Relaxed surfaces of LaYB2O6 (Pmn21)

Miller indices refer to the conventional cell with roughly a = 5.0 Å, b = 5.7 Å, c = 8.0 Å. A slab's termination, or an adsorbate's site, needn't be the most stable one. Unless it was free, the lattice is the bulk crystal's, which may come from another functional.

A (120) slab (20 B, 10 La, 60 O and 10 Y atoms), relaxed in r2SCAN with the first 34 atoms held:
100
Lattice="7.9849 0 0 0 11.6 0 0 0 27.34" pbc="T T F"
B 1.884 3.19 11.477
O 6.575 7.446 11.489
O 5.407 1.57 11.614
Y 3.312 0.139 11.743
La 0.681 5.927 11.764
O 1.414 10.105 11.904
O 2.582 4.236 12.033
O 6.575 9.766 12.812
O 5.407 3.897 12.941
Y 7.304 2.264 13.101
La 4.673 8.076 13.08
O 1.414 0.832 13.231
O 2.582 6.556 13.355
O 4.511 10.769 13.442
B 5.876 10.812 13.367
B 6.102 4.933 13.506
O 7.456 4.889 13.584
B 2.11 1.846 13.834
O 3.464 1.891 13.756
O 0.518 7.61 13.898
O 6.575 0.223 13.985
B 1.884 7.567 13.973
O 5.407 5.947 14.11
Y 3.312 4.515 14.239
La 0.681 10.303 14.26
O 1.414 2.882 14.399
O 2.582 8.613 14.528
O 6.575 2.543 15.307
O 5.407 8.274 15.436
La 4.673 0.853 15.576
Y 7.304 6.641 15.597
O 1.414 5.209 15.726
B 5.876 3.589 15.863
O 2.582 10.933 15.851
O 6.953 6.95 7.737
O 4.643 7.551 7.784
O 6.673 0.826 7.95
B 5.945 7.796 8.086
O 1.331 3.665 8.219
La 4.759 10.809 8.317
B 5.88 1.866 8.375
Y 7.449 5.028 8.367
O 2.686 9.388 8.406
O 4.571 1.675 8.652
B 2.117 4.662 8.737
O 6.501 3.061 8.757
O 3.45 4.794 8.803
O 6.184 8.955 8.861
B 1.952 10.385 8.964
O 0.611 10.525 9.011
La 0.706 1.457 9.234
O 1.383 5.756 9.292
Y 3.166 7.324 9.277
O 2.686 11.46 9.512
O 6.554 5.375 10.345
La 4.637 3.617 10.476
Y 7.385 9.565 10.63
O 5.415 11.055 10.56
O 1.341 8.06 10.744
O 2.568 2.159 10.883
O 4.5 6.442 10.906
B 5.858 6.462 10.862
B 6.103 0.554 11.034
O 7.46 0.54 11.077
O 3.44 9.069 11.226
B 2.087 9.061 11.327
O 0.514 3.25 11.366
O 4.507 3.529 15.974
B 6.08 9.319 16.013
O 7.432 9.311 16.114
B 2.111 6.226 16.306
O 3.467 6.24 16.263
O 0.508 0.337 16.434
B 1.865 0.318 16.478
O 6.56 4.62 16.457
O 5.334 10.319 16.596
Y 3.393 8.814 16.71
O 1.422 7.324 16.781
La 0.644 3.162 16.864
O 2.562 1.405 16.995
O 6.678 6.92 17.828
O 5.375 1.023 18.048
La 4.699 5.322 18.106
Y 7.159 11.055 18.063
O 4.603 7.854 18.329
B 5.945 7.994 18.376
O 7.442 1.986 18.537
O 2.192 9.425 18.479
B 6.109 2.118 18.603
O 2.508 3.718 18.583
O 0.579 5.104 18.688
O 6.679 8.991 18.935
Y 3.457 1.751 18.973
B 1.888 4.913 18.965
La 0.767 7.57 19.023
O 5.324 3.114 19.121
B 1.953 10.583 19.254
O 2.68 5.953 19.39
O 0.65 10.828 19.556
O 2.96 11.429 19.603

A (011) slab (12 B, 6 La, 36 O and 6 Y atoms), relaxed in r2SCAN with the first 20 atoms held:
60
Lattice="5.0384 0 0 0 9.8375 0 0 0 28.759" pbc="T T F"
O 1.339 4.404 12.484
O 3.699 4.404 12.484
Y 0 2.309 12.822
B 2.519 3.852 12.909
O 1.18 0.129 13.379
O 3.859 0.129 13.379
O 2.519 2.7 13.626
La 0 6.137 13.637
B 0 9.389 13.767
O 2.519 6.865 14.37
O 0 8.343 14.632
O 0 2.479 15.111
B 2.519 5.807 15.238
Y 2.519 8.98 15.258
O 1.335 5.219 15.617
O 3.703 5.219 15.617
B 0 1.32 15.838
La 2.519 2.943 16.033
O 1.184 0.774 16.275
O 3.854 0.774 16.275
O 1.291 0.945 7.91
O 3.747 0.945 7.91
B 2.519 0.458 8.253
Y 0 8.834 8.482
O 1.169 6.787 8.716
O 3.869 6.787 8.716
La 0 2.678 9.009
B 0 6.135 8.97
O 2.519 9.156 9.037
O 2.519 3.484 9.602
O 0 4.944 9.653
Y 2.519 5.729 10.315
B 2.519 2.473 10.525
O 0 9.037 10.62
O 1.336 1.89 10.926
O 3.702 1.89 10.926
B 0 7.789 11.228
La 2.519 9.428 11.421
O 1.189 7.233 11.594
O 3.849 7.233 11.594
O 1.335 7.776 17.163
O 3.703 7.776 17.163
Y 0 5.724 17.46
B 2.519 7.231 17.559
O 1.175 3.5 18.026
O 3.863 3.5 18.026
O 2.519 6.035 18.237
B 0 2.931 18.45
La 0 9.482 18.502
O 2.519 0.508 19.358
O 0 1.932 19.362
Y 2.519 2.713 19.764
O 0 5.837 19.764
B 2.519 9.112 19.991
O 1.353 8.441 20.216
O 3.686 8.441 20.216
B 0 4.664 20.534
La 2.519 6.298 20.514
O 1.218 4.168 20.893
O 3.82 4.168 20.893

A (121) slab (20 B, 10 La, 60 O and 10 Y atoms), relaxed in r2SCAN with the first 36 atoms held:
100
Lattice="9.4416 0 0 4.0643 10.2783 0 0 0 27.428" pbc="T T F"
B 2.281 3.517 11.664
Y 6.865 6.96 11.731
Y 11.586 6.889 11.836
O 4.272 10.229 11.789
B 9.225 8.667 11.863
O 8.007 9.174 12.232
O 10.37 9.215 12.342
O 2.24 4.636 12.462
O 4.546 6.53 12.584
O 5.847 1.768 12.954
O 8.224 1.823 13.052
La 4.64 4.177 13.348
B 7.002 2.324 13.433
La 9.361 4.132 13.413
B 4.504 7.652 13.368
O 2.514 0.774 13.499
O 7.879 6.397 13.71
O 10.257 6.509 13.724
O 3.286 8.184 13.7
O 5.649 8.302 13.697
B 9.034 7.05 14.046
Y 0.112 0.215 14.113
Y 4.833 0.144 14.218
B 2.472 1.922 14.246
O 6.961 3.483 14.172
O 1.254 2.429 14.614
O 3.617 2.47 14.725
O 8.993 8.169 14.844
O 11.299 10.063 14.966
O 3.158 5.301 15.336
O 5.536 5.356 15.434
La 11.393 7.71 15.73
B 7.193 0.907 15.75
B 4.313 5.857 15.815
La 6.672 7.665 15.795
O 9.266 4.307 15.881
O 4.486 9.58 8.079
O 5.957 4.859 8.155
O 8.416 5.024 8.282
B 7.13 5.41 8.54
B 0.382 0.569 8.587
La 4.799 7.491 8.729
La 9.23 7.408 8.838
O 8.648 1.239 8.914
O 1.492 1.308 8.94
O 2.321 3.992 8.854
O 7.873 9.433 9.138
O 10.224 9.583 9.093
B 8.998 10.206 9.221
O 7.004 6.64 9.301
Y 9.588 3.261 9.359
B 2.516 5.208 9.402
Y 4.854 3.544 9.585
O 4.872 1.236 9.683
O 10.944 6.082 9.724
O 3.782 5.6 9.794
O 7.159 3.006 10.203
O 12.662 8.449 10.582
O 5.567 8.536 10.733
La 7.316 0.624 10.822
La 2.63 0.617 10.901
B 7.221 4.134 10.97
B 4.331 9.063 11.091
O 9.234 7.467 11.178
O 1.13 2.859 11.349
O 6.02 4.718 11.327
O 8.391 4.744 11.267
O 3.518 2.984 11.366
O 5.97 1.44 16.076
O 8.349 1.521 16.1
O 5.192 9.934 16.141
O 7.575 10.038 16.162
O 4.305 7.104 16.428
B 2.28 0.313 16.482
Y 6.81 3.73 16.615
B 9.185 5.444 16.572
Y 2.142 3.719 16.813
O 7.931 5.943 16.887
O 10.261 6.076 17.113
O 2.253 1.43 17.281
O 4.57 3.279 17.64
O 9.795 8.774 17.922
O 12.143 8.548 18.029
La 4.687 0.866 18.103
La 9.319 1.032 18.206
B 4.503 4.54 18.215
B 11.022 9.29 18.303
O 3.274 5.149 18.352
O 5.629 5.274 18.402
O 6.623 7.86 18.379
O 7.901 3.164 18.456
O 10.217 3.265 18.548
Y 4.408 7.199 18.609
Y 8.699 6.974 18.704
O 7.02 0.289 18.772
B 9.011 3.879 18.898
B 6.414 9.066 19.137
O 5.089 9.316 19.367
O 8.939 5.077 19.54
O 7.499 9.763 19.508

A (101) slab (12 B, 6 La, 36 O and 6 Y atoms), relaxed in r2SCAN with the first 20 atoms held:
60
Lattice="5.7462 0 0 0 9.4416 0 0 0 27.019" pbc="T T F"
Y 2.937 2.144 12.081
Y 2.81 6.865 12.081
O 3.758 4.546 12.201
O 1.988 9.266 12.201
O 0.98 3.158 12.721
O 4.766 7.879 12.721
O 4.715 0.815 12.821
O 1.031 5.536 12.821
B 1.067 4.313 13.45
B 4.679 9.034 13.45
B 3.781 4.504 13.57
B 1.966 9.225 13.57
O 3.758 3.286 14.197
O 1.988 8.007 14.197
O 2.056 0.929 14.293
O 3.69 5.649 14.293
O 1.031 4.272 14.824
O 4.715 8.993 14.824
La 5.707 1.951 14.938
La 0.039 6.672 14.938
O 2.195 2.386 7.888
O 3.551 7.107 7.888
Y 2.898 4.718 8.215
Y 2.849 9.438 8.215
O 4.738 1.086 8.528
O 1.008 5.807 8.528
O 4.749 3.542 8.588
O 0.997 8.263 8.588
B 4.722 2.296 9.156
B 2.013 2.389 9.226
B 1.024 7.017 9.156
B 3.733 7.109 9.226
O 1.991 1.215 9.954
O 2.059 3.552 9.968
O 3.755 5.936 9.954
O 3.688 8.272 9.968
O 4.728 2.259 10.563
O 1.018 6.979 10.563
La 5.727 4.628 10.667
La 0.019 9.349 10.667
Y 2.827 4.159 16.338
Y 2.919 8.88 16.338
O 3.77 1.963 16.47
O 1.976 6.684 16.47
O 0.963 0.446 17.027
O 4.783 5.167 17.027
O 1.06 2.812 17.101
O 4.687 7.533 17.101
B 0.999 1.605 17.777
B 3.803 1.791 17.849
B 4.747 6.326 17.777
B 1.943 6.512 17.849
O 3.777 0.488 18.281
O 1.969 5.209 18.281
O 3.822 2.911 18.618
O 1.924 7.632 18.618
La 0.065 4.004 18.985
La 5.681 8.725 18.985
O 0.76 1.591 19.121
O 4.986 6.312 19.121
